Relaxed crystal structures

Zn2ZrO4 (R-3m), relaxed in r2SCAN:
{"group": "R-3m", "cell": {"a": 3.422, "c": 23.934}, "sites": [["Zn", "6c", 0, 0, 0.2107], ["Zr", "3a", 0, 0, 0], ["O", "6c", 0, 0, 0.1182], ["O", "6c", 0, 0, 0.2991]]}

Zn2ZrO4 (P4122), relaxed in r2SCAN:
{"group": "P4_122", "cell": {"a": 6.192, "c": 8.628}, "sites": [["Zn", "4a", 0, 0.2207, 0], ["Zr", "4b", 0.5, 0.2248, 0], ["Zn", "4c", 0.2567, 0.2567, 0.375], ["O", "8d", -0.0047, 0.7479, 0.258], ["O", "8d", 0.522, 0.2581, 0.2414]]}

Zn2ZrO4 (Pc), relaxed in r2SCAN:
{"group": "Pc", "cell": {"a": 22.987, "b": 5.425, "c": 5.262, "beta": 91.98}, "sites": [["Zr", "2a", 0.06, 0.7945, 0.175], ["Zr", "2a", 0.1551, 0.6984, 0.7051], ["Zr", "2a", 0.9393, 0.7072, 0.8187], ["Zr", "2a", 0.8435, 0.2005, 0.8088], ["O", "2a", 0.0172, 0.1019, 0.315], ["O", "2a", 0.0936, 0.5103, 0.423], ["O", "2a", 0.1212, 0.9825, 0.4532], ["O", "2a", 0.1909, 0.3867, 0.58], ["O", "2a", 0.9824, 0.399, 0.6731], ["O", "2a", 0.9059, 0.995, 0.5511], ["O", "2a", 0.8769, 0.4902, 0.554], ["O", "2a", 0.8072, 0.8896, 0.671], ["Zn", "2a", 0.2552, 0.8286, 0.0912], ["Zn", "2a", 0.3178, 0.3277, 0.1068], ["Zn", "2a", 0.3939, 0.8302, 0.1158], ["Zn", "2a", 0.4624, 0.3296, 0.1281], ["Zn", "2a", 0.5362, 0.8295, 0.1393], ["Zn", "2a", 0.6047, 0.3301, 0.1477], ["Zn", "2a", 0.6809, 0.8274, 0.1619], ["Zn", "2a", 0.7433, 0.3277, 0.1648], ["O", "2a", 0.245, 0.8384, 0.7012], ["O", "2a", 0.3237, 0.3331, 0.7339], ["O", "2a", 0.3907, 0.8286, 0.7407], ["O", "2a", 0.4647, 0.3289, 0.7535], ["O", "2a", 0.5339, 0.8289, 0.7641], ["O", "2a", 0.608, 0.3287, 0.7736], ["O", "2a", 0.6748, 0.8335, 0.7873], ["O", "2a", 0.7536, 0.3397, 0.7778]]}

Zn2ZrO4 (Pnnm), relaxed in r2SCAN:
{"group": "Pnnm", "cell": {"a": 4.812, "b": 10.956, "c": 3.2}, "sites": [["Zr", "2a", 0, 0, 0], ["Zn", "4g", 0.9689, 0.317, 0], ["O", "4g", 0.2259, 0.171, 0], ["O", "4g", 0.265, 0.4367, 0]]}

Zn2ZrO4 (Pbcn), relaxed in r2SCAN:
{"group": "Pbcn", "cell": {"a": 10.949, "b": 5.717, "c": 5.431}, "sites": [["Zr", "4c", 0, 0.1492, 0.25], ["Zn", "8d", 0.1931, 0.3396, 0.7281], ["O", "8d", 0.0886, 0.1329, 0.9172], ["O", "8d", 0.1593, 0.3437, 0.3659]]}

Zn2ZrO4 (Pbca), relaxed in r2SCAN:
{"group": "Pbca", "cell": {"a": 11.21, "b": 5.352, "c": 5.711}, "sites": [["Zr", "4a", 0, 0, 0], ["Zn", "8c", 0.1851, 0.0317, 0.3749], ["O", "8c", 0.1796, 0.1365, 0.0155], ["O", "8c", 0.0513, 0.8126, 0.3056]]}

Zn2ZrO4 (Pmn21), relaxed in r2SCAN:
{"group": "Pmn2_1", "cell": {"a": 3.229, "b": 56.4, "c": 4.707}, "sites": [["Zr", "2a", 0, 0.0222, 0.0075], ["Zr", "2a", 0.5, 0.0665, 0.5077], ["Zr", "2a", 0, 0.1109, 0.0067], ["Zr", "2a", 0.5, 0.1553, 0.5085], ["Zr", "2a", 0, 0.1994, 0], ["O", "2a", 0.5, 0.0056, 0.2113], ["O", "2a", 0.5, 0.0387, 0.8037], ["O", "2a", 0, 0.05, 0.3036], ["O", "2a", 0, 0.0829, 0.713], ["O", "2a", 0.5, 0.0945, 0.2133], ["O", "2a", 0.5, 0.127, 0.7994], ["O", "2a", 0, 0.1392, 0.2988], ["O", "2a", 0, 0.1703, 0.7277], ["O", "2a", 0.5, 0.1848, 0.2339], ["O", "2a", 0.5, 0.2126, 0.7806], ["O", "2a", 0, 0.2332, 0.2332], ["Zn", "2a", 0.5, 0.2354, 0.4751], ["O", "2a", 0.5, 0.2633, 0.7313], ["Zn", "2a", 0, 0.2618, 0.9747], ["O", "2a", 0, 0.29, 0.2278], ["Zn", "2a", 0.5, 0.2909, 0.473], ["O", "2a", 0.5, 0.3186, 0.7292], ["Zn", "2a", 0, 0.3181, 0.9739], ["O", "2a", 0, 0.3462, 0.2282], ["Zn", "2a", 0.5, 0.3465, 0.4731], ["O", "2a", 0.5, 0.3743, 0.7286], ["Zn", "2a", 0, 0.3742, 0.9734], ["O", "2a", 0, 0.4022, 0.2282], ["Zn", "2a", 0.5, 0.4022, 0.4731], ["O", "2a", 0.5, 0.4302, 0.7283], ["Zn", "2a", 0, 0.4301, 0.9731], ["O", "2a", 0, 0.4581, 0.2281], ["Zn", "2a", 0.5, 0.4581, 0.473], ["O", "2a", 0.5, 0.486, 0.7281], ["Zn", "2a", 0, 0.486, 0.973]]}

Zn2ZrO4 (Cc), relaxed in r2SCAN:
{"group": "Cc", "cell": {"a": 57.714, "b": 5.461, "c": 5.259, "beta": 92.09}, "sites": [["Zr", "4a", 0.0239, 0.7968, 0.177], ["Zr", "4a", 0.0619, 0.6959, 0.7043], ["Zr", "4a", 0.976, 0.6905, 0.8405], ["Zr", "4a", 0.9304, 0.794, 0.341], ["Zr", "4a", 0.8919, 0.6958, 0.8356], ["O", "4a", 0.0051, 0.0872, 0.3276], ["O", "4a", 0.0376, 0.5087, 0.4211], ["O", "4a", 0.048, 0.982, 0.4542], ["O", "4a", 0.0763, 0.3874, 0.579], ["O", "4a", 0.9945, 0.4031, 0.6715], ["O", "4a", 0.959, 0.3742, -0.0102], ["O", "4a", 0.9487, 0.1109, 0.4996], ["O", "4a", 0.9159, 0.5031, 0.5764], ["O", "4a", 0.9063, 0.9747, 0.5902], ["O", "4a", 0.8775, 0.3854, 0.7012], ["O", "4a", 0.0976, 0.8391, 0.7009], ["O", "4a", 0.1288, 0.3339, 0.7344], ["O", "4a", 0.1554, 0.8294, 0.7413], ["O", "4a", 0.1846, 0.33, 0.7549], ["O", "4a", 0.2124, 0.8293, 0.7652], ["O", "4a", 0.2412, 0.3293, 0.7766], ["O", "4a", 0.269, 0.83, 0.7885], ["O", "4a", 0.2983, 0.3294, 0.7981], ["O", "4a", 0.3248, 0.8338, 0.8125], ["O", "4a", 0.3562, 0.3387, 0.8038], ["Zn", "4a", 0.1017, 0.8302, 0.0917], ["Zn", "4a", 0.1265, 0.329, 0.1076], ["Zn", "4a", 0.1566, 0.8313, 0.1168], ["Zn", "4a", 0.184, 0.3304, 0.13], ["Zn", "4a", 0.2129, 0.831, 0.1408], ["Zn", "4a", 0.2408, 0.331, 0.1519], ["Zn", "4a", 0.2697, 0.8304, 0.1641], ["Zn", "4a", 0.297, 0.3313, 0.1727], ["Zn", "4a", 0.3272, 0.8291, 0.1875], ["Zn", "4a", 0.352, 0.3304, 0.1915]]}

Zn2ZrO4 (Pca21), relaxed in r2SCAN:
{"group": "Pca2_1", "cell": {"a": 5.424, "b": 22.894, "c": 5.174}, "sites": [["Zr", "4a", 0.0397, 0.0584, 0.168], ["Zr", "4a", 0.9513, 0.1558, 0.6814], ["O", "4a", 0.3749, 0.0183, 0.2865], ["O", "4a", 0.7607, 0.0945, 0.4181], ["O", "4a", 0.2295, 0.12, 0.423], ["O", "4a", 0.6281, 0.1925, 0.5477], ["Zn", "4a", 0.0691, 0.2499, 0.2152], ["Zn", "4a", 0.5761, 0.3165, 0.2133], ["Zn", "4a", 0.079, 0.3929, 0.2162], ["Zn", "4a", 0.5788, 0.4628, 0.2146], ["O", "4a", 0.088, 0.2427, 0.596], ["O", "4a", 0.5816, 0.3219, 0.593], ["O", "4a", 0.0777, 0.3901, 0.5966], ["O", "4a", 0.5777, 0.4648, 0.5952]]}

Zn2ZrO4 (Pc), relaxed in r2SCAN:
{"group": "Pc", "cell": {"a": 29.011, "b": 5.375, "c": 5.226, "beta": 85.67}, "sites": [["Zr", "2a", 0.0479, 0.7869, 0.149], ["Zr", "2a", 0.1255, 0.7022, 0.6316], ["Zr", "2a", 0.952, 0.7238, 0.8591], ["Zr", "2a", 0.8648, 0.7261, 0.3203], ["Zr", "2a", 0.7842, 0.7928, 0.8681], ["O", "2a", 0.0124, 0.0865, 0.321], ["O", "2a", 0.0768, 0.5094, 0.3811], ["O", "2a", 0.0968, 0.9848, 0.395], ["O", "2a", 0.155, 0.3811, 0.4804], ["O", "2a", 0.9882, 0.4184, 0.6703], ["O", "2a", 0.9199, 1.0654, 0.6751], ["O", "2a", 0.9051, 0.5526, 0.5889], ["O", "2a", 0.8319, 0.9827, 0.5774], ["O", "2a", 0.8164, 0.4915, 0.6038], ["O", "2a", 0.7541, 0.1152, 0.7341], ["O", "2a", 0.1944, 0.8399, 0.5165], ["O", "2a", 0.2569, 0.3319, 0.4882], ["O", "2a", 0.311, 0.8271, 0.4702], ["O", "2a", 0.3698, 0.3268, 0.4444], ["O", "2a", 0.4261, 0.826, 0.4222], ["O", "2a", 0.4841, 0.326, 0.3987], ["O", "2a", 0.5403, 0.8271, 0.3753], ["O", "2a", 0.5993, 0.3276, 0.3535], ["O", "2a", 0.6531, 0.833, 0.3276], ["O", "2a", 0.7162, 0.3434, 0.3046], ["Zn", "2a", 0.1996, 0.8157, 0.1375], ["Zn", "2a", 0.2525, 0.3241, 0.1141], ["Zn", "2a", 0.3128, 0.8278, 0.0929], ["Zn", "2a", 0.3683, 0.328, 0.0682], ["Zn", "2a", 0.4267, 0.8287, 0.0452], ["Zn", "2a", 0.4831, 0.3286, 0.0224], ["Zn", "2a", 0.5414, 0.8277, -0.0019], ["Zn", "2a", 0.5969, 0.3274, -0.022], ["Zn", "2a", 0.6574, 0.8229, 0.9501], ["Zn", "2a", 0.7101, 0.3121, 0.9313]]}

Zn2ZrO4 (Pc), relaxed in r2SCAN+rVV10:
{"group": "Pc", "cell": {"a": 22.84, "b": 5.403, "c": 5.204, "beta": 91.88}, "sites": [["Zr", "2a", 0.0604, 0.7931, 0.175], ["Zr", "2a", 0.1567, 0.7007, 0.7057], ["Zr", "2a", 0.9392, 0.7082, 0.8142], ["Zr", "2a", 0.8421, 0.202, 0.8049], ["O", "2a", 0.018, 0.1075, 0.3077], ["O", "2a", 0.0948, 0.5135, 0.4287], ["O", "2a", 0.122, 0.9844, 0.4487], ["O", "2a", 0.1936, 0.3797, 0.5751], ["O", "2a", 0.9819, 0.3934, 0.6786], ["O", "2a", 0.9046, -0.0001, 0.5527], ["O", "2a", 0.8768, 0.4935, 0.5469], ["O", "2a", 0.8044, 0.882, 0.6604], ["Zn", "2a", 0.2502, 0.8186, 0.2561], ["Zn", "2a", 0.3166, 0.326, 0.2647], ["Zn", "2a", 0.3928, 0.829, 0.2788], ["Zn", "2a", 0.4622, 0.3288, 0.2871], ["Zn", "2a", 0.5365, 0.8287, 0.2977], ["Zn", "2a", 0.6059, 0.3288, 0.3094], ["Zn", "2a", 0.6822, 0.8254, 0.3169], ["Zn", "2a", 0.7484, 0.3175, 0.3276], ["O", "2a", 0.2433, 0.8389, 0.6331], ["O", "2a", 0.3221, 0.3322, 0.6422], ["O", "2a", 0.3899, 0.8282, 0.6556], ["O", "2a", 0.4644, 0.3282, 0.6649], ["O", "2a", 0.5343, 0.8283, 0.6748], ["O", "2a", 0.6089, 0.3284, 0.687], ["O", "2a", 0.6765, 0.8328, 0.6927], ["O", "2a", 0.7556, 0.3404, 0.7062]]}
